Relaxed surfaces of Ge2In7P7 (R3m)

Miller indices refer to the conventional cell with roughly a = 8.3 Å, c = 20.3 Å. A slab's termination, or an adsorbate's site, needn't be the most stable one. Unless it was free, the lattice is the bulk crystal's, which may come from another functional.

A (11-20) slab (6 Ge, 21 In and 21 P atoms), relaxed in r2SCAN+rVV10 with the first 16 atoms held:
48
Lattice="8.2849 0 0 -0.0346 11.7288 0 0 0 24.8333" pbc="T T F"
P 8.241 10.335 11.321
P -0.005 4.402 11.44
In 2.067 8.8 11.42
In 6.168 8.795 11.419
P 4.12 10.266 11.433
In 2.042 2.931 11.455
In 6.226 2.935 11.453
P 4.116 4.47 11.552
In 0.005 0.027 13.512
P 2.072 1.474 13.512
P 6.19 1.452 13.512
In 8.266 5.837 13.512
Ge 4.177 5.901 13.512
P 2.152 7.239 13.512
Ge 6.17 7.315 13.512
In 4.082 11.71 13.512
P 8.24 4.637 6.994
P 4.139 10.415 6.978
P 4.14 4.502 7.153
P 8.224 10.6 7.355
In 1.975 3.289 7.632
In 6.262 3.282 7.709
In 6.157 9.182 7.726
In 2.067 9.262 7.76
Ge 2.031 1.397 9.346
In 4.12 5.832 9.324
In 8.26 5.809 9.275
P 2.039 7.311 9.346
P 6.196 7.298 9.344
In 4.122 11.652 9.257
Ge 0.023 0.029 9.393
P 6.312 1.347 9.389
P 4.098 4.438 15.433
In 6.229 2.95 15.582
P 0.03 4.372 15.584
P 4.114 10.256 15.599
P 8.249 10.285 15.634
In 2.043 2.822 15.703
In 6.151 8.745 15.718
In 2.074 8.765 15.676
Ge 0.087 0.394 17.114
In 4.129 6.286 17.206
In 8.238 6.253 17.248
In 4.085 0.38 17.307
P 6.402 1.454 17.687
P 2.04 7.487 17.896
P 6.184 7.487 17.984
Ge 1.906 1.646 18.18

A (10-14) slab (6 Ge, 21 In and 21 P atoms), relaxed in r2SCAN+rVV10 with the first 16 atoms held:
48
Lattice="8.3022 0 0 0 11.7288 0 0 0 24.8242" pbc="T T F"
P 0 1.332 11.312
P 4.151 1.409 11.434
In 2.092 2.893 11.393
In 6.21 2.893 11.393
P 0 7.296 11.41
Ge 4.151 7.272 11.437
In 2.057 8.752 11.434
In 6.245 8.752 11.434
Ge 4.151 5.865 13.433
P 2.191 4.434 13.499
P 6.111 4.434 13.499
In 0 5.855 13.481
P 2.072 10.229 13.477
P 6.23 10.229 13.477
In 0 11.665 13.488
In 4.151 11.674 13.512
Ge 0 0.835 6.917
P 4.151 1.244 7.015
P 0 7.177 7.08
P 4.151 7.294 7.158
In 2.001 2.383 7.627
In 6.302 2.383 7.627
In 2.025 8.469 7.771
In 6.278 8.469 7.771
In 4.151 0.05 9.238
Ge 0 0.023 9.253
P 2.068 4.32 9.278
P 6.234 4.32 9.278
In 0 5.817 9.268
In 4.151 5.799 9.272
P 1.954 10.375 9.449
P 6.348 10.375 9.449
P 4.151 7.228 15.438
In 2.052 8.746 15.529
In 6.251 8.746 15.529
Ge 0 1.531 15.593
P 4.151 1.496 15.558
P 0 7.265 15.592
In 2.127 3 15.697
In 6.175 3 15.697
Ge 0 11.369 17.043
In 4.151 11.325 17.173
In 0 5.416 17.303
In 4.151 5.482 17.275
P 1.896 10.153 17.715
P 6.407 10.153 17.715
P 2.107 4.243 17.962
P 6.195 4.243 17.962
